Relaxed structures: TcW on amorphous Al2O3

The learned potential PET-MAD made the oxide and the electrode by melting and quenching. DFT then relaxed the atoms toward forces of 0.1 eV/Å.

A periodic stack of oxide and electrode (Al58O87Tc41W40), relaxed in r2SCAN:
226
Lattice="10.5 0 0 0 10.5 0 0 0 27.3255" pbc="T T T"
O 7.662 8.142 0.204
Al 2.356 2.208 0.346
Al 9.961 3.143 0.515
O 2.032 5.725 0.586
Al 0.391 6.195 0.729
O 6.956 5.373 0.793
O 1.137 3.062 1.252
O 4.181 4.483 1.296
O 9.07 1.704 1.374
O 6.311 2.727 1.372
O 9.916 4.847 1.398
O 2.946 9.295 1.393
O 6.688 10.384 1.521
Al 4.931 9.869 1.581
Al 10.052 0.21 1.657
Al 7.389 1.428 1.922
O 3.322 1.903 1.922
Al 7.381 8.73 1.865
O 0.475 7.518 1.999
Al 4.734 3.011 2.149
Al 2.825 5.324 2.083
O 5.595 8.264 2.08
O 1.043 0.778 2.339
O 9.067 9.383 2.397
Al 7.062 5.646 2.525
Al 2.036 8.219 2.466
O 7.93 7.193 2.742
O 3.165 6.935 2.782
Al 1.459 2.648 3.01
Al 2.68 0.402 3.111
Al 9.66 4.535 3.131
O 7.929 4.267 3.217
Al 9.584 7.684 3.183
O 4.471 10.463 3.241
Al 4.797 7.31 3.346
O 2.216 4.361 3.476
O 5.584 5.774 3.456
O 7.354 1.459 3.661
O 10.374 3.072 3.735
O 5.311 3.174 3.778
O 1.887 9.36 3.799
O 9.988 5.995 3.981
O 2.202 1.637 4.375
Al 7.112 3.15 4.38
O 4.932 8.261 4.826
O 10.072 8.278 4.795
O 9.906 0.579 4.864
Al 4.876 4.538 4.891
Al 0.547 9.721 4.929
Al 5.146 10.033 4.886
Al 8.119 0.756 5.152
O 3.741 5.909 5.308
Al 10.157 2.359 5.396
Al 2.24 4.738 5.403
O 6.528 4.387 5.538
O 8.371 2.506 5.582
Al 10.202 6.669 5.62
O 6.779 10.215 5.655
O 3.583 3.55 5.757
O 3.913 0.299 5.864
Al 2.991 1.908 6.037
O 0.905 3.447 6.125
O 1.254 6.066 6.177
Al 4.466 7.233 6.234
O 8.715 6.473 6.502
O 1.273 9.634 6.49
Al 7.278 5.463 6.7
O 5.827 6.451 6.979
Al 2.905 9.948 7.154
O 3.75 8.387 7.308
W 7.264 9.92 7.863
W 0.519 2.992 8.079
Tc 8.943 1.412 8.217
W 0.261 10.254 8.175
Tc 1.683 6.097 8.268
Tc 8.465 4.113 8.546
Tc 8.793 7.071 8.623
Tc 2.385 1.493 8.705
W 5.713 5.569 8.879
Tc 4.833 10.105 8.941
W 6.269 3.035 9.268
Tc 3.502 7.623 9.446
Tc 0.005 5.105 9.546
Tc 6.487 8.072 9.479
Tc 3.622 4.444 9.673
W 0.823 7.911 9.718
Tc 8.967 9.46 9.749
Tc 6.853 0.654 10.066
Tc 2.42 9.929 10.138
Tc 0.228 1.016 10.36
W 4.19 1.694 10.459
W 7.751 5.565 10.595
W 8.679 2.721 10.661
Tc 1.546 3.212 10.855
W 2.064 5.804 11.238
W 4.957 6.618 11.219
Tc 9.649 7.187 11.504
Tc 4.99 9.638 11.512
W 5.691 4.072 11.557
W 7.354 8.385 11.739
Tc 9.921 4.725 12.138
W 0.125 9.611 12.058
W 8.282 0.503 12.297
W 2.821 8.3 12.267
Tc 2.661 0.663 12.426
W 5.795 1.42 12.615
W 0.248 1.986 12.819
W 3.311 3.123 12.79
W 8.181 3.307 13.303
Tc 7.197 5.894 13.267
Tc 3.65 5.707 13.368
W 0.946 7.035 13.525
Tc 1.291 4.391 13.69
W 5.494 7.687 13.681
Tc 8.939 8.519 13.784
Tc 5.644 3.814 14.105
W 1.323 9.731 14.348
W 4.067 9.799 14.297
Tc 6.682 9.938 14.383
W 9.438 5.829 14.6
Tc 9.489 0.482 14.768
W 4.402 1.693 14.929
W 1.742 1.769 15.022
W 7.205 1.786 15.238
W 2.835 7.212 15.346
W 9.962 3.148 15.428
Tc 5.248 5.822 15.556
W 2.983 4.11 15.735
W 7.479 7.444 15.666
Tc 10.402 8.337 15.921
W 7.659 4.546 15.997
Tc 0.91 5.6 16.29
Tc 5.192 8.492 16.422
Tc 2.61 9.58 16.648
W 5.396 3.364 16.95
W 8.059 9.743 16.856
W 5.495 0.451 17.03
W 0.285 0.38 17.077
Tc 3.032 1.476 17.25
Tc 8.523 1.866 17.331
Tc 0.857 3.051 17.481
Tc 8.884 6.783 17.621
Tc 3.66 5.804 17.849
W 6.155 6.282 17.844
W 1.279 7.578 17.862
Tc 9.298 4.398 17.984
Tc 3.669 8.093 18.416
W 3.164 3.427 18.723
Tc 9.797 8.845 18.68
Tc 7.031 4.244 18.837
Tc 5.25 2.112 18.979
Al 2.885 5.732 20.342
O 3.897 8.515 20.351
O 2.562 3.896 20.522
Al 8.883 4.242 20.747
O 7.004 9.927 20.791
O 7.063 4.703 20.878
O 9.618 8.309 20.863
Al 5.474 9.019 20.882
O 6.458 7.479 20.983
O 8.302 2.421 21.123
O 1.799 6.916 21.229
Al 7.949 8.459 21.31
O 10.489 3.563 21.368
Al 5.937 5.853 21.522
Al 7.306 1.032 21.571
O 0.737 1.262 21.666
Al 1.675 2.947 21.722
O 4.136 5.84 21.729
Al 0.113 7.155 21.807
O 9.592 5.698 21.963
Al 3.194 8.05 21.969
O 5.732 1.486 22.097
Al 9.696 1.941 22.121
O 4.763 9.193 22.485
O 8.726 0.44 22.577
O 2.82 1.824 22.641
O 2.094 9.301 22.567
Al 1.682 0.456 22.865
O 1.822 4.414 22.974
Al 0.029 4.537 23.037
Al 4.466 2.044 23.106
O 7.819 8.374 23.086
O 6.298 5.812 23.315
Al 3.328 5.238 23.438
O 10.063 2.852 23.624
O 4.656 3.744 23.555
O 3.079 7.232 23.629
O 0.297 7.46 23.651
Al 5.298 9.836 24.005
Al 8.537 9.892 24.025
Al 6.806 7.321 24.079
Al 1.637 8.57 24.162
O 7.566 3.143 24.337
Al 6.197 4.285 24.285
O 0.976 10.388 24.446
O 6.863 10.494 24.375
O 4.438 0.851 24.541
O 9.905 5.101 24.668
O 5.416 8.21 24.78
Al 9.588 6.833 24.982
Al 7.43 1.516 25.082
O 9.175 8.686 25.149
O 9.023 0.813 25.23
Al 9.387 3.429 25.164
O 3.45 5.482 25.233
O 7.688 6.575 25.405
Al 3.927 7.252 25.354
O 2.655 8.554 25.749
Al 0.23 0.744 25.903
O 5.816 4.456 26.023
Al 4.699 1.469 26.211
O 0.164 2.542 26.257
O 6.364 1.938 26.366
O 3.666 2.865 26.657
O 10.159 7.061 26.723
O 1.916 0.728 26.799
O 8.543 3.584 26.777
Al 4.164 4.855 26.755
O 4.887 6.714 26.832
Al 6.692 6.684 26.934
Al 9.249 8.616 26.873
Al 2.845 9.774 27.019
Al 6.856 3.667 27.239
O 4.482 10.493 27.211
O 10.182 10.046 27.319

A periodic stack of oxide and electrode (Al58O87Tc41W40), relaxed in r2SCAN:
226
Lattice="10.5 0 0 0 10.5 0 0 0 27.9466" pbc="T T T"
Al 2.858 6.468 0.21
O 6.203 3.835 0.484
Al 0.411 1.081 0.607
Al 5.837 2.131 0.642
O 3.534 4.672 0.594
O 8.99 5.243 0.566
O 6.271 6.325 0.591
O 4.075 1.813 0.666
Al 3.611 0.072 0.836
Al 2.883 3.096 0.937
O 1.773 10.385 0.891
O 1.162 6.545 1.053
Al 5.75 8.016 1.14
Al 1.15 8.469 1.105
Al 7.324 5.051 1.229
O 4.046 7.308 1.442
O 9.813 8.656 1.368
Al 10.192 5.871 1.71
O 4.993 9.854 1.726
O 10.31 1.75 2.117
O 6.224 1.711 2.316
O 2.431 2.968 2.628
O 6.741 8.13 2.616
O 8.174 10.292 2.74
O 0.295 4.664 2.808
O 9.03 6.706 2.763
O 1.941 8.461 2.755
Al 6.365 10.426 2.831
O 7.345 4.559 2.932
Al 8.618 8.508 2.936
Al 0.691 2.98 3.131
Al 3.329 7.298 3.073
Al 6.548 3.027 3.494
O 2.784 5.717 3.532
Al 9.341 1.022 3.551
Al 3.204 4.049 3.877
Al 8.168 5.824 4.115
O 7.942 2.138 4.194
O 4.869 3.401 4.235
Al 1.136 8.93 4.258
O 10.204 9.982 4.332
Al 0.842 5.525 4.425
O 4.393 7.843 4.429
Al 6.259 7.942 4.38
O 0.091 2.081 4.506
O 6.119 9.84 4.498
O 8.159 8.019 4.674
O 1.711 4.009 4.93
O 1.012 7.273 4.932
O 9.607 5.277 4.98
O 6.552 6.171 4.959
O 2.329 9.665 5.286
O 3.03 2.092 5.935
Al 3.629 8.59 5.872
Al 7.801 2.223 5.996
Al 1.104 2.569 5.953
O 6.055 1.684 6.091
Al 4.665 2.815 6.065
Al 6.096 10.392 6.211
Al 10.054 10.407 6.231
O 7.807 3.94 6.296
O 8.532 0.709 6.412
Al 8.403 8.008 6.453
Al 2.694 0.447 6.636
Al 6.586 5.265 6.635
O 4.404 10.004 6.589
O 0.925 0.86 6.679
O 10.067 8.654 6.669
O 5.111 4.302 6.835
Al 9.43 4.794 6.754
Al 1.008 7.451 6.821
O 6.983 8.989 6.901
O 10.408 3.3 7.019
O 8.159 6.328 6.955
O 2.754 7.66 7.044
O 0.392 5.845 7.097
Tc 3.49 0.144 9.027
W 7.744 6.51 9.038
W 7.311 9.109 8.962
Tc 0.536 3.06 9.087
Tc 5.568 4.039 9.068
W 0.396 5.871 9.119
Tc 8.429 0.77 9.245
W 2.61 7.994 9.218
W 10.055 8.415 9.242
W 0.896 0.373 9.367
W 5.723 1.593 9.397
W 2.938 2.593 9.412
Tc 5.087 6.688 9.478
W 8.639 4.302 9.908
Tc 2.844 5.163 9.965
Tc 5.046 9.186 10.318
W 9.669 1.884 11.121
Tc 2.036 9.616 11.18
W 6.976 2.732 11.348
Tc 6.532 5.318 11.309
Tc 9.227 6.435 11.317
Tc 9.529 9.464 11.269
W 7.03 0.092 11.422
W 4.407 3.615 11.41
W 0.589 4.325 11.369
Tc 1.237 7.107 11.36
W 4.266 0.904 11.533
W 3.928 7.103 11.509
W 6.956 7.878 11.517
Tc 1.763 1.961 11.654
Tc 8.671 4.086 12.845
Tc 2.682 4.833 12.953
W 0.329 0.478 13.328
Tc 8.442 1.37 13.425
W 5.257 9.237 13.398
Tc 0.081 8.448 13.475
Tc 2.841 10.412 13.522
W 5.852 1.364 13.638
Tc 5.968 4.138 13.645
W 0.286 5.907 13.59
W 5.282 6.595 13.7
W 8.017 6.567 13.662
Tc 2.699 7.633 13.733
W 8.065 9.278 13.698
Tc 0.277 3.03 13.801
W 3.382 2.643 14.192
Tc 7.957 2.878 15.286
W 3.806 5.119 15.533
Tc 1.566 1.327 15.563
W 9.203 5.071 15.591
Tc 1.494 9.3 15.596
Tc 4.271 0.052 15.678
Tc 6.547 8.363 15.727
W 9.52 10.458 15.732
W 1.419 4.156 15.791
Tc 9.424 7.748 15.848
Tc 6.922 0.397 15.9
W 6.467 5.539 15.883
W 1.327 6.779 15.859
W 5.475 2.771 16.006
W 4.005 7.797 16.051
Tc 10.141 2.712 16.929
Tc 2.885 2.553 17.37
W 3.023 10.303 17.736
Tc 0.492 0.324 17.766
Tc 8.086 1.687 17.834
Tc 7.892 6.87 17.759
W 7.733 4.221 17.857
W 2.743 5.465 17.912
Tc 5.423 1.235 18.048
W 10.272 5.504 17.958
W 5.772 9.268 18.039
Tc 8.593 9.35 17.983
Tc 4.942 4.1 18.113
W 5.278 6.675 18.073
Tc 0.941 8.181 18.137
Tc 1.038 3.477 18.804
W 3.327 8.087 19.009
Tc 9.56 7.478 19.482
Tc 7.572 0.163 19.558
Tc 6.431 3.005 19.643
Al 1.357 6.236 20.03
O 0.392 2.763 20.79
O 3.433 8.809 20.846
O 8.723 0.207 21.249
Al 10.217 1.206 21.283
O 6.501 6.951 21.288
Al 4.942 7.886 21.322
O 0.577 10.143 21.299
O 1.693 5.274 21.455
O 9.342 7.614 21.521
O 6.199 3.618 21.598
Al 2.049 9.367 21.812
O 4.327 6.204 21.875
Al 0.828 3.851 22.136
Al 5.888 5.337 22.136
Al 9.517 9.307 22.145
Al 7.828 7.221 22.361
Al 3.135 5.097 22.534
O 1.733 7.851 22.519
O 5.179 9.233 22.64
O 2.458 3.414 22.791
O 6.977 1.104 22.998
O 10.108 1.598 23.09
O 7.906 8.801 23.125
O 2.44 0.023 23.188
Al 5.912 2.631 23.158
O 10.382 4.558 23.394
O 7.203 5.859 23.36
Al 6.641 9.926 23.444
O 4.864 4.297 23.56
O 4.502 1.53 23.781
Al 8.444 1.767 23.821
O 10.275 9.55 23.754
Al 4.112 10.081 23.855
Al 0.858 0.455 24.137
Al 3.099 2.515 24.126
Al 2.189 7.427 24.078
O 7.389 3.204 24.167
O 2.923 5.852 24.156
Al 7.269 4.842 24.804
Al 10.424 5.484 24.809
O 3.294 8.659 24.826
O 0.619 7.124 24.941
O 1.597 1.888 24.957
O 5.725 9.96 24.993
Al 4.171 5.076 25.188
O 8.596 0.828 25.252
Al 10.338 8.714 25.307
O 3.265 3.561 25.639
O 8.779 5.323 25.594
O 1.129 9.921 25.773
O 5.873 4.935 25.916
Al 1.632 3.125 26.215
O 0.559 4.521 26.252
Al 2.652 9.227 26.358
O 9.19 8.364 26.49
O 3.906 6.167 26.705
Al 5.857 10.079 26.725
Al 8.356 1.37 26.838
Al 9.415 4.457 26.992
O 4.076 10.033 27.133
O 6.595 1.13 27.332
O 8.927 2.887 27.277
Al 5.185 5.192 27.605
O 2.186 8.117 27.601
O 9.417 0.337 27.852
O 1.487 2.47 27.884
O 6.832 9.007 27.862
Al 8.746 9.152 27.91

A periodic stack of oxide and electrode (Al58O87Tc41W40), relaxed in r2SCAN:
226
Lattice="10.5 0 0 0 10.5 0 0 0 28.0026" pbc="T T T"
O 0.093 7.392 0.095
O 5.128 2.423 0.347
Al 1.383 3.229 0.295
O 6.37 10.314 0.326
O 7.278 4.122 0.39
O 4.459 5.385 0.46
Al 6.17 8.625 0.482
O 0.951 1.495 0.627
Al 5.627 4.085 0.829
O 7.885 8.035 0.791
Al 6.218 1.244 1.209
Al 2.826 5.254 1.162
Al 8.531 3.419 1.333
O 10.292 3.857 1.265
O 0.872 9.474 1.36
O 4.953 8.21 1.607
O 7.943 1.716 1.703
O 2.723 3.545 1.653
Al 0.702 7.821 1.883
O 2.007 6.543 2.022
Al 1.3 0.5 2.06
O 9.723 6.835 2.507
Al 8.147 7.691 2.545
O 5.474 4.01 2.622
O 5.27 1.345 2.721
Al 10.112 5.065 2.661
O 2.836 0.939 2.813
Al 3.83 2.652 2.778
O 8.45 4.407 2.852
Al 8.614 0.65 2.978
O 6.709 6.709 3.022
O 10.39 0.805 3.135
Al 5.101 7.598 3.187
O 8.088 9.404 3.224
Al 6.825 4.935 3.389
Al 4.28 0.183 3.6
O 0.991 4.982 3.812
O 1.188 8.082 3.823
O 3.967 6.417 3.861
Al 2.115 6.533 3.865
O 4.861 9.109 4.181
O 3.226 3.227 4.413
O 8.352 1.309 4.59
Al 10.359 0.973 4.941
Al 1.627 3.782 4.994
O 7.107 4.89 5.105
Al 8.111 9.229 5.083
O 4.239 0.936 5.187
O 8.211 7.537 5.199
O 0.287 2.646 5.257
Al 0.697 8.924 5.305
O 1.504 0.034 5.433
O 9.697 9.863 5.418
Al 4.101 6.169 5.711
O 2.331 6.323 5.655
Al 4.304 2.692 5.837
Al 8.181 6.049 6.029
Al 5.223 9.085 6.045
O 6.823 10.083 6.017
Al 7.451 1.381 6.122
O 4.582 4.529 6.239
O 5.251 7.357 6.166
Al 2.952 0.408 6.346
O 6.109 2.55 6.288
O 9.757 5.294 6.269
Al 6.292 4.314 6.586
Al 10.085 3.526 6.729
O 1.399 4.277 6.728
O 0.491 7.886 6.676
Al 0.939 6.143 6.838
O 3.074 2.062 6.998
O 8.81 2.192 7.049
O 3.85 9.601 7.063
O 7.263 5.486 7.466
Tc 0.215 8.613 8.601
W 2.663 2.095 8.928
W 1.22 4.235 8.867
W 9.78 2.077 9.002
Tc 3.515 9.244 9.223
Tc 7.568 5.778 9.434
Tc 1.81 6.781 9.368
Tc 0.878 0.3 9.639
W 4.489 7.078 9.906
W 8.56 9.741 9.976
W 7.447 1.717 10.182
Tc 4.803 1.899 10.164
Tc 9.514 7.193 10.231
W 5.635 9.858 10.255
W 9.096 4.098 10.495
Tc 3.228 4.573 10.482
Tc 6.05 4.207 10.6
Tc 6.865 7.644 10.989
W 1.352 2.798 11.204
W 3.067 0.387 11.347
W 0.73 5.598 11.277
W 0.751 8.987 11.356
W 9.659 1.219 11.784
Tc 2.899 7.303 11.779
W 5.088 5.837 12.221
Tc 6.902 0.534 12.294
Tc 4.293 2.94 12.463
W 7.501 3.282 12.507
W 8.479 5.997 12.5
W 8.505 8.895 12.456
Tc 4.936 8.714 12.605
Tc 10.29 3.835 13.086
Tc 2.536 4.635 13.223
Tc 0.446 7.219 13.21
Tc 2.393 9.347 13.449
W 1.645 1.572 13.475
Tc 4.44 0.575 13.713
W 10.381 10.072 13.857
W 6.414 7.288 14.254
Tc 3.148 6.859 14.41
W 5.368 4.787 14.546
W 6.386 2.178 14.605
Tc 8.014 4.718 14.626
W 6.942 9.967 14.595
W 9.2 1.983 14.732
Tc 3.682 2.64 15.05
Tc 8.964 7.763 14.952
W 0.359 5.755 15.31
W 4.294 8.979 15.349
Tc 0.95 3.007 15.493
Tc 1.165 8.434 15.602
W 2.186 0.443 16.02
W 2.947 4.865 15.997
Tc 9.423 9.964 16.262
Tc 4.93 0.808 16.577
Tc 4.966 6.601 16.639
Tc 7.607 6.081 16.752
W 7.529 1.181 16.87
W 5.636 3.716 16.947
W 8.859 3.75 16.897
W 6.725 8.751 16.918
W 2.319 7.039 17.435
W 2.792 2.77 17.586
Tc 0.671 4.659 17.627
W 9.91 7.245 17.551
W 0.01 1.661 17.689
Tc 3.781 9.098 17.821
Tc 0.821 9.516 18.13
Tc 2.774 0.631 18.619
W 8.734 10.135 18.746
W 3.481 5.088 18.793
Tc 5.1 2.464 18.921
Tc 7.734 2.594 18.891
Tc 6.325 5.264 18.855
W 6.045 10.402 18.927
Tc 7.438 7.766 19.068
Tc 8.993 5.454 19.237
Tc 5.007 7.411 19.169
W 10.286 3.359 19.73
Tc 1.285 5.77 19.832
Tc 9.863 8.134 19.874
Al 2.211 8.749 20.239
O 5.601 0.006 21.004
O 8.61 2.849 21.014
Al 7.233 4.086 21.044
O 3.889 7.91 20.954
O 1.144 7.596 21.106
O 2.736 10.17 21.442
O 0.558 2.691 21.645
Al 3.499 6.15 21.654
Al 4.374 9.476 21.685
Al 8.802 6.409 21.846
O 0.033 0.328 21.909
O 6.055 2.814 21.853
O 1.811 5.362 21.985
O 8.749 8.188 21.953
Al 1.712 0.991 22.114
Al 6.532 1.057 22.056
Al 9.463 1.775 22.175
O 2.964 2.501 22.163
O 8.151 0.536 22.345
O 7.429 5.343 22.403
Al 1.683 3.729 22.513
O 4.655 5.015 22.586
Al 4.495 3.19 22.651
Al 9.419 9.629 22.691
Al 1.126 7.075 22.918
O 9.989 6.216 23.236
O 2.956 7.07 23.234
O 4.867 9.109 23.306
O 0.648 8.702 23.424
O 5.748 1.02 23.639
Al 6.145 5.26 23.611
O 9.563 2.563 23.809
O 1.476 0.935 23.969
Al 4.214 7.711 24.213
O 1.653 3.692 24.339
O 4.358 3.156 24.448
O 5.883 6.846 24.421
O 6.76 3.841 24.537
O 9.445 10.154 24.485
Al 0.724 9.92 24.617
Al 0.583 2.303 24.745
Al 5.225 10.179 24.773
Al 5.885 2.254 24.953
Al 8.41 3.255 25.008
Al 9.739 6.123 25.024
Al 3.109 3.955 25.436
O 6.839 9.494 25.37
O 0.822 6.638 25.467
O 3.993 8.933 25.529
O 7.594 1.761 25.638
O 9.238 4.604 25.624
Al 6.859 7.737 25.627
Al 8.252 0.099 25.711
O 3.808 5.554 25.748
O 4.935 1.066 25.923
O 8.561 7.357 25.96
O 0.013 1.783 26.275
O 1.293 9.762 26.293
O 2.757 2.844 26.856
Al 2.893 9.232 26.92
Al 4.323 6.525 27.097
Al 1.306 6.584 27.091
O 5.818 7.511 27.064
O 9.226 9.967 27.16
Al 0.312 0.406 27.338
Al 3.942 1.541 27.277
O 2.837 7.503 27.42
Al 9.138 8.178 27.511
O 1.687 5.007 27.812
O 3.317 0.069 27.895

A periodic stack of oxide and electrode (Al58O87Tc41W40), relaxed in r2SCAN:
226
Lattice="10.5 0 0 0 10.5 0 0 0 28.4927" pbc="T T T"
Al 1.436 8.421 0.01
O 7.848 9.882 0.019
Al 3.634 1.435 0.291
O 4.522 2.988 0.261
O 4.987 0.164 0.533
O 5.588 7.735 0.533
Al 9.235 5.546 0.562
Al 2.03 5.705 0.62
Al 4.341 9.033 0.722
O 8.671 3.836 0.766
Al 9.616 9.855 0.812
O 9.788 1.062 0.906
Al 6.111 3.441 0.886
Al 6.673 0.25 1.009
O 8.085 6.634 1.09
O 7.044 1.971 1.209
O 0.352 5.385 1.225
O 2.306 7.32 1.28
O 0.976 9.602 1.402
Al 1.121 1.077 1.662
Al 8.928 2.34 1.741
O 5.735 4.997 1.802
Al 6.544 6.713 1.777
O 2.978 1.467 2.092
O 2.553 4.767 2.159
O 0.357 2.724 2.277
O 9.166 9.143 2.304
O 3.897 9.149 2.43
O 6.608 9.961 2.605
Al 0.873 4.362 2.665
Al 4.195 4.956 2.817
Al 2.926 7.753 2.881
Al 0.197 9.256 3.297
O 0.557 0.503 3.443
O 8.452 2.12 3.405
O 4.255 6.631 3.35
O 6.87 7.45 3.389
Al 3.582 2.119 3.626
Al 7.915 9.033 3.556
Al 5.075 9.865 3.587
O 5.084 1.109 3.912
O 4.486 3.673 3.946
O 1.535 8.08 3.916
Al 0.19 2.176 4.09
Al 6.942 1.54 4.2
O 10.444 4.238 4.166
O 2.061 2.632 4.465
O 9.412 8.611 4.535
Al 5.556 7.153 4.593
O 7.664 0.001 4.854
O 5.033 8.76 4.896
O 2.329 5.604 5.117
O 6.655 2.741 5.456
Al 1.569 7.103 5.475
O 5.829 5.718 5.596
O 9.997 1.752 5.712
Al 2.408 3.955 5.698
Al 5.304 3.943 5.79
Al 10.145 4.834 5.815
O 10.41 6.587 5.952
Al 8.868 0.433 6.059
Al 9.283 7.945 6.145
O 8.498 4.638 6.383
O 7.609 7.483 6.497
O 3.815 3.526 6.576
O 0.89 3.818 6.659
O 1.975 8.187 6.784
O 9.854 9.6 6.799
Al 7.662 3.089 6.94
Al 7.123 5.77 7.006
O 1.612 0.727 7.152
Al 0.514 2.13 7.192
O 7.997 1.317 7.398
O 6.287 4.143 7.44
Al 1.126 9.556 7.495
Tc 7.368 8.515 8.357
Tc 2.288 7.343 8.85
W 9.147 10.207 8.98
Tc 9.103 2.296 9.152
Tc 3.92 2.259 9.324
Tc 1.48 0.844 9.357
Tc 6.71 0.871 9.448
W 9.329 7.313 9.443
Tc 6.348 3.905 9.539
Tc 3.292 4.95 9.596
W 1.06 3.472 9.658
Tc 8.995 4.707 9.834
Tc 7.009 6.448 9.993
W 5.643 8.735 10.209
W 0.806 8.846 10.228
W 0.953 6.042 10.558
Tc 4.096 0.145 10.713
W 3.418 7.683 11.068
W 10.266 0.982 11.193
W 8.264 9.408 11.221
Tc 4.934 5.438 11.348
W 7.671 2.166 11.364
W 2.436 2.257 11.498
W 5.099 2.732 11.485
W 10.145 3.606 11.878
W 9.211 6.897 11.944
Tc 2.436 4.643 12.048
Tc 7.392 4.7 12.064
Tc 2.058 10.187 12.074
W 6.136 10.464 12.343
W 6.111 7.394 12.5
Tc 1.536 7.629 12.873
W 10.301 9.527 13.161
Tc 4.066 9.014 13.494
W 8.604 0.93 13.554
Tc 0.94 1.936 13.613
W 3.918 1.101 13.663
W 0.488 5.328 13.747
W 3.565 6.349 13.763
Tc 7.944 8.633 13.817
Tc 6.295 2.397 13.867
W 5.748 4.845 14.084
W 8.836 3.496 14.208
W 8.132 6.069 14.197
W 3.126 3.628 14.451
Tc 1.827 9.962 14.75
Tc 6.38 10.308 14.943
Tc 10.492 7.696 15.09
Tc 5.652 7.623 15.224
W 10.226 1.23 15.798
W 0.632 3.5 15.982
Tc 1.748 5.687 16.033
W 2.809 7.845 15.983
W 2.525 1.619 16.06
Tc 7.7 1.772 16.134
Tc 8.915 9.705 16.057
W 4.205 9.997 16.217
W 5.118 2.546 16.262
W 4.454 5.446 16.28
Tc 9.532 5.387 16.323
Tc 7.151 4.329 16.375
W 7.932 7.451 16.452
W 1.285 9.877 17.289
Tc 2.91 3.693 17.696
W 6.485 10.429 17.652
W 0.107 7.361 17.79
W 5.477 7.698 17.83
W 9.184 3.223 17.936
Tc 9.077 0.527 18.239
Tc 1.02 1.767 18.33
Tc 3.072 6.294 18.306
W 3.936 1.055 18.425
Tc 0.748 4.793 18.437
Tc 5.675 4.991 18.365
Tc 6.475 2.304 18.474
Tc 3.252 8.774 18.534
W 8.176 5.777 18.72
Tc 8.047 8.367 18.654
Tc 0.042 9.268 19.357
Tc 4.271 3.314 19.557
Tc 2.181 0.359 19.961
O 8.607 5.628 20.606
Al 9.822 4.256 20.921
Al 9.668 7.066 20.98
O 0.378 8.361 21.277
O 3.566 3.72 21.458
O 0.294 2.792 21.603
O 0.337 5.64 21.631
O 2.425 1.044 21.961
Al 2.082 2.792 21.998
O 8.653 0.567 22.146
O 6.243 5.862 22.133
O 8.397 7.853 22.086
O 8.501 3.648 22.236
Al 4.702 4.911 22.236
Al 9.367 2.083 22.463
Al 1.681 5.598 22.776
O 3.438 6.096 22.755
Al 1.073 8.596 22.811
Al 8.697 9.49 22.799
Al 7.26 4.65 22.987
O 2.732 9.129 23.026
Al 6.949 7.288 23.092
Al 3.26 0.378 23.377
O 5.707 3.797 23.384
O 1.819 3.93 23.402
O 1.326 7.065 23.748
O 10.326 9.496 23.65
Al 3.536 7.633 23.771
O 5.314 7.799 23.75
O 7.381 9.094 23.946
O 3.565 2.068 24.032
O 9.601 2.112 24.237
O 7.741 5.969 24.215
Al 5.229 2.556 24.624
O 4.393 10.227 24.568
Al 5.823 9.229 24.709
O 6.677 1.67 25.047
Al 2.72 3.61 24.965
O 10.201 5.106 25.167
Al 10.293 3.344 25.346
Al 8.348 1.419 25.375
O 2.401 5.371 25.445
Al 10.456 9.442 25.399
Al 0.916 6.434 25.502
O 3.209 7.912 25.533
O 10.045 7.663 25.598
Al 8.762 6.336 25.696
O 4.336 3.568 25.821
O 1.391 2.725 25.863
O 1.445 10.234 25.892
O 8.953 10.3 25.939
Al 3.66 9.633 26.289
O 8.969 2.729 26.481
O 5.46 9.01 26.462
Al 3.218 6.435 26.645
O 7.645 7.57 26.628
Al 1.878 1.234 26.746
O 5.016 6.14 26.756
O 3.598 0.874 26.903
Al 8.521 9.012 27.144
Al 5.984 7.499 27.243
O 8.931 5.402 27.281
Al 4.702 4.327 27.373
O 1.494 6.877 27.365
Al 8.182 3.835 27.538
O 6.48 4.033 27.717
O 10.16 8.86 27.912
O 3.216 5.141 27.99
O 3.094 8.984 27.962
O 1.787 1.452 28.476
